Relaxed point defects in Y3Au3Bi4 (I-43d)

Each is one defect in a periodic cell, named by the atoms that it adds and removes. Nearby atoms may have rearranged, and its site needn't be the most stable one. Unless it was free, the lattice is the bulk crystal's, which may come from another functional.

One Y vacancy (Au36Bi48Y35, charge -3), relaxed in r2SCAN:
119
Lattice="-10.1148 0 10.1148 -10.1148 0 -10.1148 -5.0574 -15.1723 -5.0574" pbc="T T T"
Au -13.907 -10.106 -12.642
Bi -11.775 -11.796 -11.731
Y -15.136 -12.666 -11.387
Y -12.607 -8.883 -10.139
Au -12.718 -13.923 -9.988
Bi -11.029 -5.955 -9.192
Y -10.125 -12.65 -8.886
Au -15.164 -7.604 -8.848
Y -10.074 -2.504 -8.85
Bi -16.785 -13.553 -8.506
Bi -13.569 -11.684 -8.471
Au -8.842 -15.162 -7.572
Y -16.461 -10.119 -7.591
Au -11.361 -10.123 -7.575
Y -13.921 -5.056 -7.586
Au -8.849 -5.05 -7.581
Au -11.349 -0.002 -7.588
Bi -13.55 -8.518 -6.679
Bi -16.794 -6.689 -6.675
Bi -6.683 -6.678 -6.673
Au -15.19 -12.637 -6.311
Y -10.105 -7.585 -6.325
Au -15.172 -2.509 -6.325
Bi -11.03 -14.25 -5.976
Bi -19.32 -11.021 -5.993
Bi -9.201 -11.035 -5.951
Bi -11.026 -4.136 -5.965
Bi -9.146 -0.929 -5.983
Bi -21.111 -14.255 -5.933
Y -17.728 -13.917 -5.052
Y -7.551 -13.9 -5.055
Y -12.654 -11.401 -5.05
Au -12.628 -6.328 -5.096
Y -7.553 -3.745 -5.075
Y -12.625 -1.27 -5.065
Y -22.745 -11.421 -5.044
Au -17.727 -8.85 -5.026
Au -7.6 -8.841 -5.038
Bi -14.275 -14.278 -4.151
Bi -14.255 -4.153 -4.158
Bi -5.935 -0.895 -4.182
Bi -24.32 -14.267 -4.137
Bi -16.099 -11.023 -4.13
Bi -5.966 -11.011 -4.147
Bi -4.141 -4.172 -4.123
Bi -16.085 -0.904 -4.14
Au -10.119 -12.667 -3.785
Au -20.191 -12.578 -3.773
Y -15.163 -7.587 -3.794
Y -5.05 -7.579 -3.797
Au -10.116 -2.502 -3.806
Bi -21.849 -8.486 -3.439
Bi -11.736 -8.495 -3.442
Bi -18.612 -6.653 -3.438
Bi -8.511 -6.652 -3.445
Y -19.03 -10.131 -2.509
Au -13.91 -10.12 -2.526
Y -8.863 -10.12 -2.533
Au -16.42 -5.056 -2.548
Au -6.326 -5.07 -2.525
Y -11.395 -5.044 -2.527
Au -13.901 -0.006 -2.538
Y -8.869 -0.032 -2.533
Bi -18.673 -13.589 -1.62
Bi -8.489 -13.574 -1.623
Bi -11.736 -11.74 -1.609
Bi -18.621 -3.48 -1.649
Bi -8.506 -3.454 -1.631
Bi -11.748 -1.653 -1.615
Bi -1.615 -1.622 -1.609
Y -15.192 -12.655 -1.26
Au -20.22 -7.559 -1.255
Au -10.11 -7.576 -1.265
Y -5.069 -2.509 -1.303
Y -15.181 -2.523 -1.23
Bi -16.094 -9.187 -0.924
Bi -5.975 -9.192 -0.915
Bi -14.258 -5.97 -0.905
Bi -4.149 -5.975 -0.899
Au -17.703 -11.386 -0.084
Au -17.741 -1.248 -0.139
Au -12.664 -13.905 0.014
Au -7.57 -11.391 -0.04
Y -12.639 -8.846 -0.01
Y -17.682 -6.279 0.022
Y -7.593 -6.329 0.004
Au -2.545 -3.782 0.024
Au -7.573 -1.269 -0.025
Au -12.67 -3.783 0.07
Bi -19.311 -9.211 0.911
Bi -9.21 -9.226 0.9
Bi -11.024 -5.964 0.914
Y -10.127 -12.665 1.296
Au -15.177 -7.614 1.266
Y -10.132 -2.516 1.259
Bi -16.802 -13.518 1.616
Bi -13.571 -11.714 1.625
Bi -16.824 -3.376 1.614
Bi -6.673 -3.441 1.609
Bi -13.617 -1.581 1.62
Bi -3.437 -1.591 1.615
Y -13.925 -15.144 2.535
Y -16.458 -10.127 2.527
Au -11.388 -10.111 2.524
Au -8.851 -5.05 2.532
Y -13.969 -5.043 2.505
Au -11.401 -0.002 2.527
Y -6.339 -0.001 2.527
Bi -13.563 -8.513 3.439
Au -15.169 -12.672 3.813
Y -10.112 -7.587 3.79
Au -15.124 -2.598 3.78
Bi -11.047 -4.129 4.128
Bi -9.221 -0.911 4.153
Au -12.631 -6.323 5.016
Y -7.584 -3.772 5.044
Y -12.683 -1.247 5.048
Au -10.133 -2.536 6.317
Y -11.398 -5.055 7.586

One Au vacancy (Au35Bi48Y36, charge -1), relaxed in r2SCAN:
119
Lattice="-10.1148 0 10.1148 -10.1148 0 -10.1148 -5.0574 -15.1723 -5.0574" pbc="T T T"
Au -13.896 -10.129 -12.631
Y -15.156 -12.653 -11.375
Au -12.64 -13.914 -10.111
Y -12.627 -8.855 -10.117
Au -12.659 -3.794 -10.085
Bi -9.204 -9.224 -9.205
Bi -11.024 -5.962 -9.195
Y -10.071 -12.66 -8.921
Y -10.101 -2.53 -8.853
Au -15.172 -7.609 -8.844
Bi -16.789 -13.552 -8.497
Bi -13.544 -11.729 -8.504
Y -13.922 -15.169 -7.591
Au -8.842 -15.167 -7.582
Y -16.443 -10.126 -7.586
Au -11.367 -10.144 -7.584
Y -13.936 -5.059 -7.58
Au -8.839 -5.053 -7.586
Au -11.369 -0.006 -7.59
Bi -13.543 -8.529 -6.682
Bi -16.791 -6.681 -6.674
Bi -6.676 -6.696 -6.674
Au -15.142 -12.655 -6.321
Y -10.106 -7.597 -6.323
Au -15.179 -2.495 -6.317
Bi -21.119 -14.261 -5.958
Bi -11.036 -14.267 -5.983
Bi -9.208 -11.051 -5.955
Bi -19.304 -11.049 -5.954
Bi -11.023 -4.144 -5.977
Bi -9.194 -0.922 -5.963
Y -7.575 -13.907 -5.066
Au -12.632 -6.332 -5.092
Y -7.555 -3.775 -5.078
Y -12.646 -1.27 -5.055
Y -17.641 -13.963 -5.036
Y -12.669 -11.462 -5.045
Y -22.743 -11.401 -5.041
Au -7.605 -8.857 -5.033
Au -17.716 -8.846 -5.032
Bi -16.071 -11.013 -4.16
Bi -14.258 -4.154 -4.156
Bi -5.941 -0.899 -4.159
Bi -14.481 -14.383 -4.092
Bi -24.361 -14.281 -4.146
Bi -5.963 -11.019 -4.136
Bi -16.096 -0.899 -4.127
Au -20.186 -12.676 -3.769
Au -10.124 -12.692 -3.787
Y -15.161 -7.581 -3.792
Y -5.045 -7.59 -3.793
Au -10.103 -2.549 -3.795
Bi -21.841 -8.493 -3.433
Bi -11.728 -8.503 -3.443
Bi -8.495 -6.659 -3.435
Bi -18.604 -6.65 -3.436
Y -18.983 -10.128 -2.521
Au -13.904 -10.131 -2.527
Y -8.876 -10.135 -2.533
Y -11.395 -5.063 -2.528
Au -16.424 -5.034 -2.54
Au -6.311 -5.049 -2.539
Au -13.901 -0.011 -2.522
Bi -18.374 -13.633 -1.728
Bi -8.495 -13.583 -1.624
Bi -21.83 -11.758 -1.628
Bi -11.753 -11.775 -1.623
Bi -18.596 -3.453 -1.612
Bi -8.498 -3.456 -1.614
Bi -11.737 -1.654 -1.622
Bi -1.623 -1.637 -1.614
Y -15.203 -12.689 -1.316
Au -20.213 -7.573 -1.257
Au -10.111 -7.581 -1.26
Y -5.054 -2.516 -1.256
Y -15.131 -2.52 -1.193
Bi -16.079 -9.199 -0.924
Bi -5.969 -9.198 -0.92
Bi -14.274 -5.983 -0.904
Bi -4.155 -5.973 -0.898
Au -17.702 -11.386 -0.054
Au -12.686 -13.936 0.023
Au -7.573 -11.391 -0.04
Y -12.628 -8.856 -0.005
Y -17.696 -6.319 0.001
Y -7.589 -6.324 0.004
Au -12.68 -3.8 0.039
Au -17.672 -1.269 -0.015
Au -7.604 -1.248 -0.032
Bi -9.202 -9.229 0.904
Bi -11.018 -5.96 0.921
Y -10.109 -12.664 1.256
Au -15.168 -7.615 1.269
Y -10.152 -2.494 1.312
Bi -16.789 -13.533 1.622
Bi -13.559 -11.731 1.615
Bi -16.769 -3.429 1.632
Bi -6.691 -3.411 1.622
Bi -3.448 -1.599 1.619
Bi -13.327 -1.544 1.717
Y -16.454 -10.128 2.527
Au -11.366 -10.138 2.53
Y -13.928 -5.062 2.52
Au -8.847 -5.049 2.535
Y -16.348 -0.006 2.53
Y -6.438 -0.007 2.527
Bi -13.543 -8.53 3.435
Au -15.155 -12.639 3.805
Y -10.101 -7.597 3.791
Au -15.119 -2.509 3.776
Bi -9.413 -0.831 4.1
Bi -11.021 -4.145 4.154
Au -12.63 -6.335 5.019
Y -7.602 -3.715 5.042
Y -12.593 -1.217 5.03
Bi -14.242 -4.153 5.96
Au -10.093 -2.536 6.331
Y -11.387 -5.059 7.589
Y -8.866 -0.02 7.588

Au in place of one Bi atom (Au37Bi47Y36, charge -2), relaxed in r2SCAN:
120
Lattice="-10.1148 0 10.1148 -10.1148 0 -10.1148 -5.0574 -15.1723 -5.0574" pbc="T T T"
Au -13.929 -10.132 -12.676
Au -16.431 -15.093 -12.64
Bi -11.805 -11.81 -11.788
Y -15.226 -12.693 -11.459
Au -12.697 -13.926 -10.096
Y -12.655 -8.849 -10.139
Au -12.624 -3.77 -10.069
Bi -9.226 -9.229 -9.228
Bi -11.015 -5.949 -9.195
Y -10.12 -12.658 -8.86
Au -15.178 -7.606 -8.848
Y -10.061 -2.378 -8.788
Bi -16.778 -13.546 -8.509
Bi -13.567 -11.719 -8.51
Au -18.949 -15.165 -7.579
Y -16.457 -10.123 -7.588
Au -11.384 -10.129 -7.598
Y -13.926 -5.053 -7.583
Au -8.854 -5.03 -7.571
Au -8.827 -15.151 -7.542
Bi -13.549 -8.515 -6.683
Bi -16.799 -6.691 -6.67
Bi -6.691 -6.687 -6.672
Au -15.169 -12.63 -6.319
Y -10.11 -7.584 -6.335
Au -15.175 -2.514 -6.304
Bi -21.154 -14.303 -5.974
Bi -11.017 -14.249 -5.958
Bi -9.212 -11.023 -5.96
Bi -11.034 -4.132 -5.964
Bi -19.343 -11.046 -5.949
Bi -9.261 -0.913 -5.941
Y -17.699 -13.905 -5.071
Y -12.641 -11.39 -5.052
Au -12.624 -6.334 -5.086
Y -7.582 -3.759 -5.059
Y -7.434 -13.861 -5.016
Au -17.726 -8.859 -5.035
Au -7.611 -8.832 -5.027
Y -12.644 -1.279 -5.046
Au -24.611 -14.545 -4.4
Bi -5.974 -11.013 -4.183
Bi -14.261 -4.177 -4.155
Bi -14.269 -14.275 -4.148
Bi -16.091 -11.02 -4.138
Bi -4.145 -4.143 -4.144
Bi -16.087 -0.914 -4.121
Bi -5.958 -0.882 -4.123
Au -20.264 -12.714 -3.807
Au -10.096 -12.655 -3.791
Y -15.169 -7.593 -3.798
Y -5.061 -7.582 -3.789
Au -10.113 -2.56 -3.76
Bi -21.859 -8.505 -3.446
Bi -11.735 -8.499 -3.435
Bi -18.614 -6.672 -3.433
Bi -8.508 -6.644 -3.434
Y -19.019 -10.141 -2.554
Au -16.445 -15.165 -2.527
Y -11.393 -15.166 -2.518
Au -13.917 -10.124 -2.521
Y -8.87 -10.122 -2.537
Au -16.427 -5.071 -2.541
Y -11.404 -5.063 -2.516
Au -6.312 -5.047 -2.528
Y -8.865 -0.013 -2.518
Bi -18.641 -13.579 -1.627
Bi -8.538 -13.573 -1.581
Bi -11.744 -11.751 -1.623
Bi -18.579 -3.457 -1.623
Bi -8.486 -3.461 -1.595
Bi -11.737 -1.639 -1.603
Bi -1.603 -1.613 -1.593
Au -20.245 -7.581 -1.266
Au -10.111 -7.573 -1.255
Y -15.155 -2.536 -1.281
Y -15.17 -12.651 -1.242
Y -5.032 -2.512 -1.227
Bi -16.106 -9.185 -0.929
Bi -5.973 -9.194 -0.927
Bi -14.266 -5.982 -0.897
Bi -4.148 -5.952 -0.886
Au -17.715 -11.378 -0.067
Au -7.574 -11.376 -0.035
Y -12.641 -8.857 -0.006
Y -17.716 -6.32 0.001
Y -7.592 -6.317 0.006
Au -12.661 -3.795 0.045
Au -17.689 -1.288 0.011
Au -7.573 -1.264 -0.019
Au -12.657 -13.909 0.052
Bi -9.205 -9.217 0.914
Bi -11.035 -5.968 0.931
Y -10.113 -12.656 1.277
Au -15.181 -7.612 1.271
Y -10.113 -2.523 1.283
Bi -16.802 -13.497 1.622
Bi -13.567 -11.683 1.593
Bi -16.754 -3.466 1.626
Bi -6.684 -3.429 1.636
Bi -13.573 -1.59 1.622
Bi -3.432 -1.603 1.659
Y -16.475 -10.119 2.531
Au -11.377 -10.113 2.536
Y -13.945 -5.058 2.544
Au -8.858 -5.06 2.546
Y -16.596 -0.065 2.466
Y -13.887 -15.131 2.672
Bi -13.557 -8.511 3.444
Au -15.113 -12.652 3.807
Y -10.115 -7.593 3.808
Au -15.172 -2.478 3.811
Bi -11.029 -4.125 4.162
Bi -9.217 -0.9 4.175
Y -12.704 -11.476 4.997
Au -12.636 -6.319 5.039
Y -7.585 -3.777 5.061
Y -12.636 -1.223 5.088
Au -10.109 -2.522 6.352
Y -11.371 -5.043 7.607

Au in place of one Bi atom (Au37Bi47Y36, charge -3, atomic moments summing to 0.6 μB), relaxed in r2SCAN:
120
Lattice="-10.1148 0 10.1148 -10.1148 0 -10.1148 -5.0574 -15.1723 -5.0574" pbc="T T T"
Au -14.284 -14.296 -14.28
Au -16.438 -15.155 -12.692
Au -13.914 -10.086 -12.683
Bi -11.78 -11.769 -11.761
Y -15.134 -12.738 -11.63
Au -17.643 -11.4 -10.183
Au -12.711 -13.898 -10.068
Y -12.652 -8.844 -10.138
Au -12.648 -3.773 -10.086
Bi -9.229 -9.211 -9.216
Bi -11.023 -5.937 -9.199
Y -10.13 -12.641 -8.857
Au -15.186 -7.603 -8.849
Y -10.074 -2.353 -8.832
Bi -16.764 -13.56 -8.532
Bi -13.582 -11.691 -8.511
Au -18.945 -15.154 -7.602
Au -8.845 -15.154 -7.554
Y -16.467 -10.129 -7.6
Au -11.387 -10.128 -7.587
Y -13.936 -5.055 -7.586
Au -8.865 -5.003 -7.587
Bi -13.556 -8.507 -6.681
Bi -16.809 -6.691 -6.672
Bi -6.707 -6.668 -6.68
Au -15.178 -12.632 -6.323
Y -10.12 -7.568 -6.344
Au -15.196 -2.521 -6.303
Bi -21.14 -14.317 -5.968
Bi -11.031 -14.248 -5.958
Bi -19.336 -11.054 -5.951
Bi -9.215 -11.025 -5.961
Bi -11.046 -4.128 -5.969
Bi -9.271 -0.909 -5.931
Y -17.696 -13.915 -5.082
Au -12.627 -6.33 -5.084
Y -7.59 -3.742 -5.072
Y -12.649 -1.288 -5.053
Y -7.427 -13.894 -5.014
Y -22.868 -11.639 -5.017
Y -12.645 -11.391 -5.048
Au -17.734 -8.859 -5.037
Au -7.634 -8.818 -5.032
Bi -5.977 -10.989 -4.193
Bi -14.268 -4.17 -4.152
Bi -4.161 -4.13 -4.163
Bi -14.275 -14.267 -4.147
Bi -16.093 -11.021 -4.137
Bi -16.096 -0.914 -4.121
Bi -5.983 -0.873 -4.124
Au -20.225 -12.709 -3.792
Au -10.097 -12.66 -3.789
Y -15.174 -7.595 -3.798
Y -5.071 -7.571 -3.801
Au -10.122 -2.562 -3.76
Bi -21.843 -8.5 -3.461
Bi -11.74 -8.503 -3.436
Bi -18.62 -6.668 -3.432
Bi -8.525 -6.636 -3.434
Y -21.78 -15.13 -2.624
Y -11.4 -15.163 -2.512
Y -19.019 -10.136 -2.548
Au -13.918 -10.122 -2.516
Y -8.861 -10.128 -2.536
Au -16.43 -5.076 -2.541
Y -11.411 -5.065 -2.509
Au -6.323 -5.05 -2.537
Y -8.88 -0.012 -2.518
Bi -18.641 -13.577 -1.607
Bi -8.521 -13.585 -1.592
Bi -11.748 -11.759 -1.611
Bi -18.595 -3.464 -1.635
Bi -8.496 -3.457 -1.597
Bi -11.753 -1.648 -1.603
Bi -1.626 -1.613 -1.605
Au -20.254 -7.576 -1.264
Y -15.167 -2.527 -1.276
Y -15.181 -12.65 -1.236
Au -10.117 -7.59 -1.249
Y -5.051 -2.511 -1.24
Bi -16.104 -9.18 -0.919
Bi -5.972 -9.191 -0.931
Bi -14.274 -5.983 -0.896
Bi -4.159 -5.96 -0.898
Au -17.72 -11.365 -0.068
Y -12.648 -8.874 0.017
Y -17.723 -6.311 0.007
Y -7.604 -6.329 0.002
Au -17.756 -1.267 -0.013
Au -7.583 -1.26 -0.018
Au -12.677 -13.913 0.068
Au -12.676 -3.8 0.057
Bi -9.222 -9.254 0.913
Bi -11.048 -5.982 0.936
Y -10.112 -12.652 1.267
Au -15.178 -7.605 1.277
Y -10.128 -2.523 1.276
Bi -16.825 -13.505 1.608
Bi -13.583 -11.695 1.618
Bi -16.773 -3.435 1.611
Bi -6.698 -3.434 1.63
Bi -13.577 -1.591 1.62
Bi -3.467 -1.616 1.646
Y -16.479 -10.112 2.534
Au -8.871 -5.063 2.537
Y -13.971 -5.045 2.543
Au -11.39 0 2.529
Au -11.4 -10.147 2.58
Y -13.934 -15.129 2.695
Bi -13.574 -8.529 3.454
Au -15.172 -12.695 3.81
Y -10.128 -7.607 3.801
Au -15.205 -2.446 3.792
Bi -11.049 -4.129 4.152
Bi -9.227 -0.904 4.177
Au -12.652 -6.319 5.028
Y -7.602 -3.784 5.056
Y -12.657 -1.229 5.074
Au -10.129 -2.526 6.344
Y -11.384 -5.047 7.599
